Relaxed crystal structures

Ca2Ag3 (Cmce), relaxed in r2SCAN:
{"group": "Cmce", "cell": {"a": 5.772, "b": 9.988, "c": 8.508}, "sites": [["Ca", "8f", 0, 0.159, 0.4035], ["Ag", "4a", 0, 0, 0], ["Ag", "8e", 0.25, 0.4005, 0.25]]}

Ca2Ag7 (Cmcm), relaxed in r2SCAN:
{"group": "Cmcm", "cell": {"a": 9.471, "b": 5.522, "c": 14.081}, "sites": [["Ca", "8f", 0, 0.1779, 0.1143], ["Ag", "4c", 0, 0.671, 0.25], ["Ag", "8g", 0.249, 0.9212, 0.25], ["Ag", "16h", 0.165, 0.3301, 0.5764]]}

CaAgGe (C2/m), relaxed in r2SCAN:
{"group": "C2/m", "cell": {"a": 10.64, "b": 4.513, "c": 7.324, "beta": 132.26}, "sites": [["Ca", "4i", 0.0485, 0, 0.294], ["Ag", "4i", 0.3266, 0, 0.8919], ["Ge", "4i", 0.3478, 0, 0.2977]]}

CaAgBi (P63/mmc), relaxed in r2SCAN:
{"group": "P6_3/mmc", "cell": {"a": 4.838, "c": 8.086}, "sites": [["Ca", "2a", 0, 0, 0], ["Ag", "2c", "1/3", "2/3", 0.25], ["Bi", "2d", "1/3", "2/3", 0.75]]}

Ca3Ag8 (Im-3m), relaxed in r2SCAN:
{"group": "Im-3m", "cell": {"a": 9.919}, "sites": [["Ca", "12e", 0.2825, 0, 0], ["Ag", "8c", 0.25, 0.25, 0.25], ["Ag", "24h", 0, 0.3393, 0.3393]]}

SrCa3Ag4 (Pmm2), relaxed in r2SCAN:
{"group": "Pmm2", "cell": {"a": 4.178, "b": 4.676, "c": 11.474}, "sites": [["Sr", "1a", 0, 0, 0], ["Ca", "1b", 0, 0.5, 0.2919], ["Ca", "1c", 0.5, 0, 0.5037], ["Ca", "1d", 0.5, 0.5, 0.7757], ["Ag", "1a", 0, 0, 0.7104], ["Ag", "1b", 0, 0.5, 0.5686], ["Ag", "1c", 0.5, 0, 0.2255], ["Ag", "1d", 0.5, 0.5, 0.0811]]}

Ca4Ag3Zn (Pmm2), relaxed in r2SCAN:
{"group": "Pmm2", "cell": {"a": 4.105, "b": 4.562, "c": 11.386}, "sites": [["Ca", "1a", 0, 0, 0], ["Ca", "1b", 0, 0.5, 0.286], ["Ca", "1c", 0.5, 0, 0.5005], ["Ca", "1d", 0.5, 0.5, 0.7863], ["Ag", "1a", 0, 0, 0.717], ["Ag", "1b", 0, 0.5, 0.5692], ["Ag", "1c", 0.5, 0, 0.2086], ["Zn", "1d", 0.5, 0.5, 0.0759]]}

Ca5Ag3 (I4/mcm), relaxed in r2SCAN:
{"group": "I4/mcm", "cell": {"a": 7.951, "c": 14.966}, "sites": [["Ca", "4c", 0, 0, 0], ["Ca", "16l", 0.1692, 0.6692, 0.1451], ["Ag", "4a", 0, 0, 0.25], ["Ag", "8h", 0.3752, 0.8752, 0]]}
